Relaxed structures: P63/mmc Pt2B(10-10) on Pnnm NiSb2(010)

4 cells of Pt2B(10-10) on 6 of NiSb2(010), with [0001] along [100]; the film is strained by +0.2% and −1.3% in the plane and +1.1% along its normal. The learned potential PET-MAD placed the film on the substrate, for up to three pairs of terminations. DFT then relaxed up to 6 Å on each side of the interface, with the rest of the substrate held and the rest of the film rigid, and the same atoms of each slab alone.

The interface (40 B, 24 Ni, 80 Pt and 48 Sb atoms), relaxed in r2SCAN+rVV10:
192
Lattice="0 10.344 0 -11.5439 0 0 0 0 38.4" pbc="T T F"
Sb -7.698 3.718 7.168
Sb -3.85 3.718 7.168
Sb -0.002 3.718 7.168
Sb -7.698 8.89 7.168
Sb -3.85 8.89 7.168
Sb -0.002 8.89 7.168
Ni -9.622 2.536 8.274
Ni -5.774 2.536 8.274
Ni -1.926 2.536 8.274
Ni -9.622 7.708 8.274
Ni -5.774 7.708 8.274
Ni -1.926 7.708 8.274
Sb -7.696 0.966 8.8
Sb -3.848 0.966 8.8
Sb 0 0.966 8.8
Sb -7.696 6.138 8.8
Sb -3.848 6.138 8.8
Sb 0 6.138 8.8
Sb -9.621 3.743 10.396
Sb -5.773 3.743 10.396
Sb -1.925 3.743 10.396
Sb -9.621 8.915 10.396
Sb -5.773 8.915 10.396
Sb -1.925 8.915 10.396
Ni -7.697 0.005 11.242
Ni -3.849 0.005 11.242
Ni -0.001 0.005 11.242
Ni -7.697 5.177 11.242
Ni -3.849 5.177 11.242
Ni -0.001 5.177 11.242
Sb -9.62 1.45 12.115
Sb -5.772 1.45 12.115
Sb -1.924 1.45 12.115
Sb -9.62 6.622 12.115
Sb -5.772 6.622 12.115
Sb -1.924 6.622 12.115
Sb -7.697 4.027 13.501
Sb -3.848 4.026 13.5
Sb 0 4.038 13.501
Sb -7.695 9.237 13.512
Sb -3.849 9.238 13.512
Sb 0 9.217 13.502
Ni -9.628 2.582 14.391
Ni -5.772 2.576 14.383
Ni -1.917 2.582 14.391
Ni -9.614 7.78 14.358
Ni -5.772 7.788 14.374
Ni -1.931 7.78 14.358
Sb -7.704 6.33 15.206
Sb -3.84 6.329 15.205
Sb 0 6.346 15.2
Sb 0 1.139 15.258
Sb -7.704 1.159 15.288
Sb -3.84 1.16 15.289
Sb -9.63 3.661 16.715
Sb -5.772 3.7 16.652
Sb -1.914 3.662 16.715
Sb -9.608 8.843 16.686
Sb -1.936 8.843 16.687
Sb -5.772 8.942 16.663
Ni 0.001 5.133 17.361
Ni -7.72 5.155 17.384
Ni -3.823 5.154 17.383
Ni 0 10.27 17.448
Ni -7.728 10.322 17.512
Ni -3.817 10.322 17.513
Sb -5.771 6.535 18.192
Sb -9.69 6.524 18.336
Sb -1.853 6.522 18.336
Sb -9.698 1.261 18.419
Sb -5.773 1.301 18.39
Sb -1.845 1.261 18.419
Pt -7.238 4.793 19.928
Pt -4.302 4.793 19.926
Pt -11.539 10.039 20.184
B -5.769 3.452 20.324
Pt -11.539 7.229 20.33
Pt -8.565 10.069 20.316
Pt -2.966 10.07 20.32
B -8.673 3.545 20.528
B -2.864 3.548 20.528
Pt -5.766 10.133 20.492
B -11.54 3.577 20.645
Pt -8.588 7.218 20.567
Pt -5.766 7.222 20.64
Pt -2.944 7.218 20.57
Pt -10.094 2.121 20.936
Pt -1.445 2.123 20.934
B -10.095 8.715 21.058
B -1.438 8.716 21.06
Pt -7.202 2.254 21.2
Pt -4.335 2.256 21.201
Pt -10.063 4.891 21.191
Pt -1.472 4.891 21.191
B -7.194 8.697 21.225
B -4.339 8.697 21.225
Pt -10.119 10.118 22.767
Pt -1.413 10.118 22.768
B -7.212 3.487 22.913
B -4.323 3.487 22.914
B -10.091 3.583 22.902
B -1.444 3.583 22.902
Pt -10.13 7.341 22.889
Pt -1.4 7.341 22.891
Pt -7.248 10.109 22.905
Pt -4.285 10.11 22.906
Pt -7.231 7.296 23.017
Pt -4.301 7.297 23.018
Pt -5.768 4.876 23.619
Pt -11.539 2.192 23.657
Pt -8.707 2.154 23.741
Pt -2.827 2.155 23.741
Pt -8.576 4.917 23.704
Pt -2.959 4.917 23.704
B -8.719 8.745 23.735
B -5.767 8.742 23.739
B -2.812 8.745 23.735
B -11.537 8.77 23.731
Pt -5.767 2.124 23.794
Pt -11.539 4.957 23.78
B -11.538 3.556 25.415
B -8.652 3.556 25.415
B -5.766 3.556 25.415
B -2.88 3.556 25.415
Pt -11.538 7.339 25.411
Pt -8.652 7.339 25.411
Pt -5.766 7.339 25.411
Pt -2.88 7.339 25.411
Pt -11.538 10.116 25.411
Pt -8.652 10.116 25.411
Pt -5.766 10.116 25.411
Pt -2.88 10.116 25.411
Pt -10.095 2.167 26.288
Pt -7.209 2.167 26.288
Pt -4.323 2.167 26.288
Pt -1.437 2.167 26.288
Pt -10.095 4.944 26.288
Pt -7.209 4.944 26.288
Pt -4.323 4.944 26.288
Pt -1.437 4.944 26.288
B -10.095 8.728 26.285
B -7.209 8.728 26.285
B -4.323 8.728 26.285
B -1.437 8.728 26.285
B -10.092 3.553 27.991
B -7.206 3.553 27.991
B -4.32 3.553 27.991
B -1.434 3.553 27.991
Pt -10.095 7.358 27.983
Pt -7.209 7.358 27.983
Pt -4.323 7.358 27.983
Pt -1.437 7.358 27.983
Pt -10.098 10.102 27.981
Pt -7.212 10.102 27.981
Pt -4.326 10.102 27.981
Pt -1.44 10.102 27.981
Pt -11.535 2.161 28.79
Pt -8.649 2.161 28.79
Pt -5.763 2.161 28.79
Pt -2.877 2.161 28.79
Pt -11.537 4.956 28.78
Pt -8.651 4.956 28.78
Pt -5.765 4.956 28.78
Pt -2.879 4.956 28.78
B -11.54 8.726 28.885
B -8.654 8.726 28.885
B -5.768 8.726 28.885
B -2.882 8.726 28.885
Pt -11.536 7.327 30.663
Pt -8.65 7.327 30.663
Pt -5.764 7.327 30.663
Pt -2.878 7.327 30.663
Pt -11.539 10.116 30.66
Pt -8.653 10.116 30.66
Pt -5.767 10.116 30.66
Pt -2.881 10.116 30.66
B -11.531 3.543 30.785
B -8.645 3.543 30.785
B -5.759 3.543 30.785
B -2.873 3.543 30.785
B -10.093 8.719 31.104
B -7.207 8.719 31.104
B -4.321 8.719 31.104
B -1.435 8.719 31.104
Pt -10.087 2.118 31.237
Pt -7.201 2.118 31.237
Pt -4.315 2.118 31.237
Pt -1.429 2.118 31.237
Pt -10.09 4.976 31.222
Pt -7.204 4.976 31.222
Pt -4.318 4.976 31.222
Pt -1.432 4.976 31.222

The strained slab of P63/mmc Pt2B(10-10) alone (40 B and 80 Pt atoms), relaxed in r2SCAN+rVV10:
120
Lattice="0 10.344 0 -11.5439 0 0 0 0 25.6" pbc="T T F"
B -10.09 8.721 7.248
B -4.318 8.72 7.247
B -11.53 3.549 7.709
B -8.656 3.549 7.708
B -5.758 3.549 7.709
B -2.884 3.549 7.708
Pt -11.52 7.318 7.723
Pt -8.657 7.318 7.723
Pt -5.748 7.318 7.724
Pt -2.885 7.318 7.723
Pt -11.523 10.123 7.724
Pt -8.659 10.123 7.724
Pt -5.751 10.123 7.723
Pt -2.887 10.123 7.724
Pt -10.093 2.168 8.216
Pt -7.207 2.175 8.212
Pt -4.321 2.168 8.214
Pt -1.435 2.175 8.212
Pt -10.094 4.93 8.214
Pt -7.208 4.923 8.212
Pt -4.322 4.93 8.216
Pt -1.436 4.923 8.213
B -7.204 8.721 8.314
B -1.432 8.72 8.313
B -10.093 3.551 10
B -7.207 3.551 9.989
B -4.321 3.551 10
B -1.435 3.551 9.989
Pt -10.09 7.278 10.143
Pt -7.204 7.313 10.13
Pt -4.317 7.278 10.143
Pt -1.431 7.313 10.13
Pt -7.205 10.135 10.131
Pt -1.434 10.135 10.131
Pt -10.091 10.169 10.143
Pt -4.319 10.169 10.143
Pt -11.539 2.192 10.896
Pt -8.646 2.192 10.897
Pt -5.767 2.192 10.896
Pt -2.874 2.193 10.896
Pt -11.54 4.911 10.897
Pt -8.648 4.911 10.897
Pt -5.768 4.911 10.897
Pt -2.876 4.911 10.897
B -11.487 8.723 10.879
B -8.695 8.723 10.879
B -5.715 8.723 10.879
B -2.923 8.724 10.879
B -11.534 3.551 12.585
B -8.649 3.551 12.585
B -5.763 3.551 12.585
B -2.877 3.551 12.585
Pt -11.534 7.335 12.582
Pt -8.648 7.335 12.582
Pt -5.762 7.335 12.582
Pt -2.876 7.335 12.582
Pt -11.534 10.112 12.582
Pt -8.648 10.112 12.582
Pt -5.762 10.112 12.582
Pt -2.877 10.112 12.582
Pt -10.091 2.163 13.458
Pt -7.205 2.163 13.458
Pt -4.319 2.163 13.458
Pt -1.433 2.163 13.458
Pt -10.091 4.94 13.458
Pt -7.206 4.94 13.458
Pt -4.32 4.94 13.458
Pt -1.434 4.94 13.458
B -10.091 8.723 13.455
B -7.206 8.723 13.455
B -4.319 8.723 13.455
B -1.433 8.723 13.455
B -10.088 3.549 15.162
B -7.202 3.549 15.162
B -4.316 3.549 15.162
B -1.43 3.549 15.162
Pt -10.091 7.354 15.153
Pt -7.205 7.354 15.153
Pt -4.319 7.354 15.153
Pt -1.433 7.354 15.153
Pt -10.094 10.098 15.151
Pt -7.208 10.098 15.151
Pt -4.322 10.098 15.151
Pt -1.436 10.098 15.151
Pt -11.532 2.157 15.96
Pt -8.646 2.157 15.96
Pt -5.76 2.157 15.96
Pt -2.874 2.157 15.96
Pt -11.534 4.951 15.95
Pt -8.648 4.951 15.95
Pt -5.762 4.951 15.95
Pt -2.876 4.951 15.95
B -11.537 8.721 16.055
B -8.651 8.721 16.055
B -5.765 8.721 16.055
B -2.879 8.721 16.055
Pt -11.532 7.322 17.833
Pt -8.646 7.322 17.833
Pt -5.76 7.322 17.833
Pt -2.874 7.322 17.833
Pt -11.536 10.111 17.831
Pt -8.649 10.111 17.831
Pt -5.763 10.111 17.831
Pt -2.878 10.111 17.831
B -11.527 3.539 17.955
B -8.642 3.539 17.955
B -5.755 3.539 17.955
B -2.869 3.539 17.955
B -10.089 8.715 18.274
B -7.203 8.715 18.274
B -4.317 8.715 18.274
B -1.431 8.715 18.274
Pt -10.084 2.113 18.407
Pt -7.198 2.113 18.407
Pt -4.312 2.113 18.407
Pt -1.426 2.113 18.407
Pt -10.086 4.971 18.392
Pt -7.2 4.971 18.392
Pt -4.314 4.971 18.392
Pt -1.428 4.971 18.392
